Relaxed structures from a DFT study of Fe on Al's site at the threading screw (c-type) dislocation in AlN (P63mc)

They can include metastable forms and reference structures, such as a clean host or a free molecule. Learned potentials proposed many of the starting structures, and made any amorphous part.

The defect in the dipole's cell (Al335FeN336, charge +1, net moment 2.4 μB), relaxed in r2SCAN:
672
Lattice="17.0646 -18.8737 2.4891 20.2065 18.8737 -2.4891 0 0 9.9566" pbc="T T T"
N 26.642 11.682 -1.42
N 17.37 11.683 -1.331
N 15.821 14.358 -1.319
N 20.456 11.695 -1.207
N 23.551 11.693 -1.238
N 18.9 14.411 -1.102
N 22.001 14.405 -1.052
Al 14.232 9.885 -1.019
Al 26.671 9.881 -0.876
Al 15.803 7.221 -0.823
Al 17.351 9.887 -0.766
Al 15.791 12.553 -0.827
N 20.442 17.112 -0.801
Al 25.12 7.188 -0.747
Al 20.453 9.889 -0.655
Al 23.562 9.888 -0.692
Al 25.117 12.579 -0.678
Al 17.351 4.504 -0.556
Al 18.902 7.191 -0.648
Al 22.01 7.191 -0.622
Al 18.897 12.587 -0.625
Al 22.006 12.585 -0.577
Al 20.457 4.498 -0.465
Al 23.574 4.497 -0.519
Al 17.333 15.279 -0.517
Al 20.448 15.279 -0.393
Al 18.908 1.809 -0.229
Al 22.021 1.809 -0.218
N 4.91 4.508 -0.108
N 31.124 1.834 0.001
Al 23.527 -0.877 0.125
Al 1.791 0.887 0.085
Al 4.89 0.885 0.088
Al 35.942 0.884 0.129
N 7.978 4.614 0.098
Al 14.121 -0.92 0.197
Al 7.933 0.924 0.248
N 9.331 2.07 0.177
N 32.818 4.507 0.206
N 27.964 -1.998 0.282
Al 26.547 -0.834 0.284
Al 32.736 0.919 0.251
N 9.597 7.206 0.405
Al 15.771 -3.578 0.494
Al 25.086 -3.586 0.548
Al 6.45 3.597 0.481
N 11.065 -4.499 0.598
N 11.157 4.501 0.591
N 11.155 9.891 0.55
N 29.791 -4.514 0.684
Al 11.063 1.498 0.672
N 29.701 4.499 0.674
Al 12.666 -3.527 0.822
Fe 29.684 -1.425 0.792
Al 7.977 6.348 0.81
N 12.71 7.203 0.762
Al 26.608 -6.332 0.906
Al 31.301 3.532 0.894
Al 9.446 3.771 0.886
N 28.188 7.191 0.878
N 14.259 9.898 0.882
Al 28.115 -3.743 0.986
N 12.873 1.959 1.037
N 26.633 9.877 1.024
N 7.975 -4.486 1.054
N 31.497 -1.879 1.133
N 26.63 4.478 1.126
N 14.284 4.552 1.098
N 15.819 7.21 1.078
N 25.087 7.184 1.149
N 17.362 9.902 1.133
N 15.804 12.606 1.069
Al 11.131 -6.284 1.177
N 9.554 -1.739 1.225
Al 11.118 6.303 1.169
N 20.451 9.896 1.245
N 23.543 9.894 1.208
N 25.089 12.597 1.224
Al 9.573 -8.989 1.317
Al 29.741 -6.308 1.281
N 4.897 -4.475 1.343
N 28.199 1.73 1.315
N 17.351 4.472 1.344
Al 29.779 6.285 1.276
N 18.904 7.183 1.253
N 21.999 7.183 1.28
Al 12.673 8.995 1.322
N 18.903 12.611 1.274
N 21.996 12.603 1.323
N 20.45 4.472 1.437
N 23.55 4.472 1.384
N 17.344 15.319 1.374
Al 8.015 -6.3 1.549
Al 9.563 -3.622 1.511
N 6.425 -1.774 1.527
Al 28.222 8.983 1.464
Al 14.224 11.684 1.477
N 20.445 15.307 1.505
Al 31.298 -3.653 1.635
N 34.392 -1.735 1.625
N 15.774 1.748 1.58
N 25.087 1.769 1.575
Al 28.217 3.623 1.588
Al 12.705 3.68 1.558
Al 14.238 6.342 1.576
Al 26.665 6.297 1.637
Al 15.789 9.004 1.622
N 3.344 -1.767 1.665
N 18.889 1.767 1.672
N 21.999 1.768 1.684
Al 25.106 8.983 1.716
Al 17.339 11.69 1.746
Al 26.651 11.652 1.663
Al 15.765 14.388 1.735
Al 17.337 6.296 1.813
Al 18.894 8.989 1.799
Al 22.002 8.989 1.833
Al 23.553 11.684 1.84
Al 6.464 -3.61 1.913
Al 15.776 3.606 1.915
Al 20.447 6.292 1.913
Al 23.557 6.294 1.861
Al 20.445 11.687 1.869
N 17.31 -0.93 1.993
N 20.437 -0.923 1.987
N 23.551 -0.929 2.03
N 1.788 0.928 1.986
N 4.896 0.932 1.994
N 35.935 0.937 2.026
Al 25.113 3.611 1.966
Al 18.881 14.386 1.973
Al 21.997 14.38 2.024
Al 3.354 -3.599 2.072
N 14.1 -0.977 2.118
Al 29.439 0.661 2.112
N 7.945 0.937 2.118
Al 18.888 3.6 2.076
Al 22 3.601 2.092
Al 7.886 -0.894 2.217
N 26.622 -0.932 2.185
Al 10.68 -0.722 2.191
Al 14.142 0.946 2.186
N 32.732 0.998 2.171
N 18.861 -14.375 2.329
N 18.877 -3.609 2.263
N 21.993 -3.609 2.287
Al 4.888 -0.91 2.334
Al 32.811 -0.901 2.277
Al 17.322 0.91 2.337
Al 26.573 0.923 2.259
Al 20.434 17.071 2.272
N 15.734 -14.375 2.419
N 20.432 -6.292 2.444
N 15.756 -3.617 2.39
Al 1.794 -0.906 2.372
Al 35.954 -0.903 2.372
Al 20.437 0.911 2.373
Al 23.539 0.913 2.369
N 10.974 0.996 2.431
N 6.47 3.621 2.387
N 17.311 -11.687 2.512
N 20.424 -11.678 2.484
N 18.873 -8.988 2.52
N 17.32 -6.298 2.493
N 23.548 -6.297 2.547
N 25.106 -3.613 2.45
N 23.522 -11.645 2.607
N 15.765 -9 2.63
N 21.981 -8.975 2.557
N 29.713 -1.099 2.608
N 14.195 -11.676 2.688
N 25.1 -8.993 2.742
N 14.209 -6.338 2.69
N 12.64 -3.681 2.727
Al 15.748 -1.767 2.728
Al 18.875 -1.78 2.668
Al 21.986 -1.78 2.692
Al 3.346 1.784 2.672
N 9.552 3.693 2.746
N 8.024 6.326 2.71
N 26.648 -6.322 2.805
N 28.178 -3.697 2.846
Al 25.075 -1.782 2.828
Al 6.43 1.786 2.774
Al 34.39 1.783 2.779
N 31.28 3.683 2.798
Al 17.31 -15.293 2.871
Al 20.415 -15.293 2.853
N 12.641 -8.99 2.883
Al 20.431 -4.476 2.919
Al 14.201 -15.293 3.036
Al 18.873 -12.596 3.031
N 11.073 -11.678 2.992
Al 17.331 -4.478 2.968
Al 23.531 -4.481 3.014
Al 4.904 4.486 2.967
Al 15.77 -12.594 3.131
Al 21.968 -12.586 3.08
Al 17.332 -9.897 3.143
Al 20.426 -9.886 3.109
Al 18.882 -7.183 3.073
Al 21.976 -7.176 3.105
N 11.084 -6.3 3.078
Al 9.497 1.848 3.051
N 11.159 6.279 3.07
Al 23.513 -9.87 3.228
N 9.533 -8.988 3.215
Al 15.791 -7.203 3.193
N 29.778 -6.283 3.182
Al 14.245 -4.537 3.175
Al 28.147 -1.875 3.168
Al 7.975 4.522 3.229
Al 32.889 4.54 3.248
N 29.737 6.304 3.178
N 12.71 8.975 3.222
Al 14.229 -9.889 3.322
Al 25.069 -7.199 3.29
Al 26.597 -4.526 3.312
Al 12.735 -1.958 3.311
Al 12.668 -12.583 3.374
N 7.955 -6.328 3.45
N 9.423 -3.725 3.38
Al 31.383 1.958 3.364
N 28.191 8.99 3.364
N 14.264 11.677 3.375
Al 26.632 -9.879 3.48
Al 12.679 -7.199 3.475
N 31.294 -3.528 3.529
N 12.674 3.525 3.457
N 28.095 3.712 3.455
N 14.252 6.274 3.471
N 26.615 6.319 3.539
Al 9.565 7.192 3.476
N 15.81 8.979 3.52
Al 11.122 -9.893 3.62
Al 28.184 -7.192 3.596
N 25.083 8.991 3.617
Al 11.123 9.886 3.63
N 17.365 11.683 3.643
N 26.634 11.672 3.564
N 15.828 14.386 3.621
Al 11.103 -4.512 3.664
Al 11.076 4.497 3.687
Al 29.759 4.523 3.749
N 17.352 6.269 3.712
N 18.907 8.977 3.698
N 21.999 8.983 3.734
N 23.547 11.699 3.741
Al 9.566 -7.206 3.834
Al 29.707 -4.509 3.785
N 6.425 -3.575 3.823
N 10.969 -1.376 3.789
N 29.638 1.276 3.783
N 15.792 3.563 3.806
N 20.449 6.273 3.812
N 23.541 6.275 3.763
N 20.454 11.693 3.77
N 25.085 3.57 3.875
Al 12.664 7.19 3.852
Al 28.218 7.206 3.948
N 18.905 14.401 3.875
N 22.004 14.406 3.926
N 3.335 -3.57 3.972
N 18.893 3.573 3.974
N 21.991 3.571 3.992
Al 14.227 9.882 3.961
N 7.906 -0.869 4.071
N 14.136 0.866 4.102
N 26.567 0.853 4.122
Al 26.662 9.879 4.107
Al 15.79 12.572 4.133
Al 7.964 -4.593 4.169
Al 9.294 -2.055 4.196
N 4.876 -0.876 4.233
N 32.765 -0.851 4.173
N 17.319 0.878 4.23
Al 27.99 2.021 4.205
Al 14.203 4.489 4.151
Al 26.624 4.581 4.241
Al 15.78 7.191 4.154
Al 25.097 7.214 4.233
Al 17.341 9.883 4.208
N 20.457 17.108 4.174
Al 31.097 -1.764 4.291
N 1.784 -0.877 4.271
N 35.938 -0.872 4.266
N 20.438 0.881 4.272
N 23.534 0.878 4.269
Al 12.478 1.771 4.263
Al 18.889 7.188 4.328
Al 20.448 9.887 4.322
Al 23.553 9.896 4.287
Al 25.115 12.584 4.301
Al 4.897 -4.502 4.422
Al 17.32 4.494 4.42
Al 21.998 7.193 4.358
Al 18.896 12.581 4.352
Al 22.004 12.587 4.402
Al 20.439 4.497 4.513
Al 23.547 4.501 4.462
Al 17.342 15.265 4.459
N 15.814 -1.822 4.624
N 18.904 -1.808 4.568
N 22.021 -1.807 4.592
N 3.374 1.81 4.572
Al 15.717 1.804 4.6
Al 20.453 15.277 4.582
Al 3.34 -1.806 4.749
Al 6.427 -1.808 4.662
N 25.161 -1.805 4.73
Al 34.349 -1.799 4.66
N 6.515 1.808 4.676
Al 18.87 1.808 4.742
Al 25.081 1.81 4.707
N 34.44 1.83 4.674
N 17.306 -15.258 4.77
N 20.422 -15.261 4.754
N 20.45 -4.495 4.82
Al 21.986 1.809 4.767
N 14.188 -15.248 4.931
N 18.875 -12.576 4.931
N 17.338 -4.504 4.868
N 23.574 -4.496 4.917
N 9.701 1.852 4.911
N 4.936 4.499 4.87
N 15.759 -12.572 5.03
N 21.985 -12.569 4.982
N 17.329 -9.894 5.043
N 20.437 -9.881 5.01
N 18.888 -7.192 4.973
N 22 -7.184 5.006
N 28.338 -1.841 5.029
N 23.544 -9.873 5.127
N 15.79 -7.225 5.092
N 14.27 -4.611 5.072
N 12.92 -2.071 5.144
Al 17.356 -0.881 5.065
Al 20.452 -0.882 5.064
Al 23.565 -0.878 5.112
Al 1.815 0.887 5.064
Al 4.93 0.882 5.077
Al 35.99 0.888 5.099
N 8.057 4.514 5.12
N 32.901 4.612 5.146
Al 17.305 -17.087 5.174
N 14.21 -9.875 5.221
N 25.112 -7.199 5.188
N 26.687 -4.514 5.204
Al 14.315 -0.924 5.224
Al 8.125 0.926 5.183
N 31.546 2.07 5.197
N 12.649 -12.536 5.266
Al 18.894 -3.577 5.343
Al 26.75 -0.919 5.258
Al 32.952 0.926 5.285
Al 18.87 -14.393 5.406
N 26.668 -9.887 5.379
N 12.649 -7.202 5.377
Al 21.998 -3.577 5.365
N 9.611 7.194 5.374
Al 15.769 -14.39 5.498
N 11.091 -9.884 5.52
N 28.233 -7.201 5.495
Al 20.437 -6.275 5.523
Al 15.797 -3.594 5.456
Al 25.102 -3.581 5.54
Al 6.475 3.581 5.476
N 11.157 9.883 5.53
Al 17.331 -11.694 5.589
Al 20.425 -11.686 5.562
Al 18.884 -8.984 5.597
Al 21.977 -8.975 5.638
Al 17.343 -6.285 5.567
Al 23.539 -6.279 5.628
N 11.09 -4.496 5.565
Al 11.195 -1.492 5.635
N 11.18 4.5 5.581
N 29.736 4.505 5.648
Al 23.513 -11.67 5.694
Al 15.796 -9 5.71
N 9.537 -7.196 5.735
N 29.801 -4.505 5.679
Al 29.857 1.432 5.655
N 12.707 7.19 5.749
Al 14.234 -11.671 5.761
Al 25.081 -8.988 5.821
Al 14.27 -6.346 5.783
Al 9.58 3.529 5.806
Al 8.018 6.294 5.781
N 28.189 7.206 5.849
Al 26.639 -6.297 5.879
Al 12.803 -3.767 5.858
Al 28.202 -3.541 5.9
Al 31.44 3.761 5.934
N 14.261 9.882 5.859
Al 12.679 -8.991 5.961
N 9.377 -1.948 6.015
N 28.043 1.926 6.038
N 14.272 4.486 6.034
N 26.644 9.9 6.006
N 15.84 12.55 6.034
Al 11.126 -11.674 6.077
Al 11.13 -6.298 6.142
N 7.965 -4.545 6.074
N 26.626 4.538 6.144
N 15.814 7.188 6.05
N 25.087 7.204 6.134
N 17.369 9.878 6.108
N 12.691 1.741 6.199
Al 11.115 6.284 6.16
Al 29.78 6.305 6.247
N 18.907 7.177 6.23
N 20.456 9.892 6.224
N 23.546 9.903 6.187
N 25.102 12.608 6.2
Al 9.574 -8.988 6.292
Al 29.737 -6.292 6.27
N 4.897 -4.467 6.322
N 31.314 -1.751 6.253
N 17.351 4.475 6.323
N 22.001 7.183 6.259
Al 12.675 8.984 6.3
N 18.914 12.599 6.254
N 22.005 12.605 6.302
N 20.455 4.471 6.415
N 23.554 4.47 6.362
Al 28.229 8.998 6.443
Al 14.237 11.668 6.446
N 17.373 15.301 6.368
Al 9.544 -3.675 6.534
N 15.822 1.775 6.504
Al 12.684 3.622 6.49
Al 14.233 6.299 6.531
N 20.463 15.306 6.482
Al 8.01 -6.337 6.551
Al 31.308 -3.627 6.564
N 34.435 -1.771 6.561
N 6.476 -1.743 6.559
N 25.137 1.745 6.605
N 18.905 1.77 6.644
Al 28.206 3.66 6.587
Al 26.665 6.334 6.637
Al 15.789 8.987 6.595
Al 26.675 11.687 6.641
N 3.36 -1.764 6.65
N 22.015 1.767 6.668
Al 25.112 9.001 6.698
Al 17.359 11.657 6.725
Al 15.837 14.29 6.733
Al 17.34 6.294 6.791
Al 23.561 6.295 6.839
Al 18.901 8.98 6.777
Al 22.007 8.989 6.811
Al 20.457 11.683 6.848
Al 23.565 11.691 6.818
Al 6.471 -3.602 6.893
Al 15.783 3.61 6.892
Al 25.123 3.608 6.944
Al 20.452 6.291 6.891
N 17.352 -0.929 6.971
N 20.458 -0.923 6.966
N 23.577 -0.928 7.007
N 1.813 0.928 6.964
N 4.938 0.934 6.972
N 35.976 0.934 7.003
Al 18.909 14.374 6.953
Al 22.014 14.381 7.002
N 17.323 -17.059 7.073
Al 3.359 -3.596 7.054
N 14.303 -0.939 7.09
N 8.146 0.98 7.103
Al 18.895 3.602 7.051
Al 22.007 3.6 7.073
N 18.891 -3.609 7.243
N 26.768 -0.967 7.177
Al 8.104 -0.94 7.171
Al 32.96 -0.899 7.248
Al 30.112 -0.793 7.177
Al 11.561 0.73 7.164
Al 14.364 0.889 7.199
N 32.927 0.934 7.152
Al 26.759 0.953 7.233
N 18.878 -14.374 7.307
N 22.005 -3.61 7.265
Al 4.925 -0.906 7.316
Al 35.981 -0.907 7.343
Al 17.359 0.912 7.312
Al 23.572 0.913 7.349
Al 20.465 17.07 7.254
N 15.764 -14.362 7.397
N 20.44 -6.295 7.423
N 15.778 -3.619 7.362
N 25.12 -3.612 7.436
N 11.271 -0.992 7.397
Al 1.81 -0.906 7.351
Al 20.455 0.911 7.351
N 29.907 0.941 7.427
N 6.49 3.619 7.372
N 17.324 -11.681 7.49
N 20.436 -11.682 7.464
N 18.881 -8.989 7.499
N 21.991 -8.984 7.537
N 17.33 -6.299 7.469
N 23.554 -6.297 7.528
N 23.547 -11.676 7.591
N 15.775 -8.989 7.61
Al 3.371 1.784 7.647
N 14.221 -11.643 7.662
N 25.105 -9 7.718
N 14.224 -6.322 7.683
N 12.695 -3.69 7.718
Al 15.815 -1.784 7.75
Al 18.899 -1.78 7.651
Al 22.003 -1.781 7.667
Al 6.498 1.771 7.71
N 9.607 3.68 7.712
N 8.036 6.337 7.673
Al 20.433 -15.294 7.831
N 26.66 -6.335 7.772
N 28.219 -3.675 7.811
Al 25.117 -1.767 7.764
Al 34.445 1.786 7.796
N 31.332 3.667 7.795
Al 17.329 -15.291 7.85
N 12.646 -8.978 7.861
Al 17.343 -4.483 7.944
Al 20.441 -4.478 7.898
Al 4.914 4.48 7.948
Al 14.232 -15.272 8
Al 18.882 -12.595 8.01
N 11.088 -11.662 7.98
N 11.088 -6.273 8.043
Al 23.54 -4.479 7.996
Al 12.752 -1.845 8.021
Al 15.783 -12.583 8.106
Al 21.98 -12.595 8.062
Al 17.338 -9.893 8.123
Al 20.432 -9.889 8.088
Al 18.888 -7.184 8.051
Al 21.983 -7.181 8.083
Al 31.366 1.819 8.078
N 11.162 6.301 8.061
N 29.739 6.273 8.146
Al 23.525 -9.889 8.204
N 9.538 -8.968 8.193
Al 15.801 -7.196 8.18
N 29.78 -6.3 8.169
Al 14.272 -4.519 8.203
Al 26.619 -4.541 8.247
Al 8.001 4.538 8.158
N 12.712 8.987 8.2
Al 14.24 -9.868 8.303
Al 25.075 -7.205 8.261
Al 9.512 1.958 8.297
Al 32.91 4.513 8.272
N 28.196 8.977 8.343
N 14.269 11.675 8.347
Al 12.708 -12.527 8.361
Al 12.683 -7.187 8.449
N 7.995 -6.269 8.446
N 31.434 -3.713 8.443
N 9.573 -3.518 8.432
Al 28.082 -1.951 8.36
N 12.823 3.724 8.36
N 14.292 6.329 8.432
Al 26.634 -9.892 8.456
N 28.225 3.495 8.491
N 26.653 6.267 8.532
Al 9.566 7.197 8.459
N 15.822 8.996 8.496
Al 11.125 -9.876 8.601
Al 28.187 -7.201 8.579
Al 11.145 4.512 8.647
N 25.097 8.978 8.596
Al 11.121 9.883 8.608
Al 11.172 -4.493 8.661
Al 29.766 -4.515 8.742
Al 29.814 4.489 8.736
N 17.366 6.278 8.694
N 23.553 6.27 8.738
N 18.914 8.979 8.678
N 22.004 8.982 8.712
Al 9.583 -7.185 8.825
N 6.456 -3.56 8.784
N 29.845 -1.405 8.825
N 11.279 1.369 8.774
N 15.823 3.577 8.802
N 25.109 3.566 8.835
N 20.459 6.273 8.791
Al 12.681 7.205 8.818
Al 28.234 7.189 8.937
N 3.355 -3.569 8.953
N 14.346 0.869 9.047
N 18.914 3.573 8.951
N 22.011 3.572 8.972
Al 8.044 -4.485 9.128
N 8.112 -0.863 9.085
N 32.932 -0.88 9.107
N 26.762 0.879 9.15
Al 14.282 4.593 9.15
Al 31.531 -2.043 9.249
Al 9.77 -1.769 9.248
N 1.809 -0.877 9.249
N 4.929 -0.874 9.209
N 35.981 -0.874 9.243
N 17.373 0.879 9.211
N 23.584 0.88 9.243
Al 12.959 2.053 9.18
Al 26.698 4.482 9.196
N 20.466 0.881 9.25
Al 28.43 1.768 9.343
Al 4.927 -4.49 9.397
N 3.343 1.812 9.546
Al 6.528 -1.801 9.579
N 18.875 -1.806 9.551
N 21.994 -1.808 9.567
N 6.435 1.825 9.607
Al 15.819 1.81 9.64
Al 25.166 1.82 9.627
N 20.434 -15.26 9.731
Al 3.375 -1.803 9.72
N 15.733 -1.806 9.652
N 25.093 -1.807 9.663
Al 34.434 -1.806 9.681
N 34.343 1.805 9.698
N 17.318 -15.259 9.751
N 17.312 -4.496 9.847
N 20.437 -4.494 9.799
N 14.206 -15.254 9.904
N 18.876 -12.574 9.91
N 23.556 -4.499 9.896
N 12.543 -1.849 9.881
N 15.761 -12.569 10.007
N 21.988 -12.574 9.962
N 17.321 -9.885 10.023
N 20.433 -9.881 9.989
N 18.877 -7.188 9.953
N 21.99 -7.185 9.983
Al 20.432 -0.882 10.043
N 23.539 -9.878 10.101
N 15.764 -7.195 10.077
N 26.635 -4.58 10.147
N 14.189 -4.512 10.094
Al 17.317 -0.879 10.054
Al 17.326 -17.088 10.156
N 14.205 -9.874 10.203
N 25.094 -7.218 10.161
N 12.659 -12.556 10.261
N 12.635 -7.194 10.347
Al 18.878 -3.576 10.32
Al 21.984 -3.577 10.344
Al 18.878 -14.392 10.384
N 26.665 -9.887 10.358
Al 15.777 -14.387 10.472
Al 20.426 -11.687 10.54
N 11.089 -9.888 10.499
N 28.222 -7.205 10.48
Al 17.33 -6.277 10.55
Al 20.429 -6.275 10.501
Al 17.33 -11.689 10.568
Al 18.88 -8.981 10.576
Al 21.974 -8.976 10.613
Al 23.529 -6.283 10.603
Al 14.237 -11.673 10.748
Al 23.517 -11.672 10.664
Al 15.785 -8.985 10.69
N 9.54 -7.192 10.722
Al 25.072 -8.997 10.797
Al 14.228 -6.292 10.755
Al 12.675 -8.984 10.939
Al 11.125 -11.684 11.051
N 17.287 -17.063 12.057
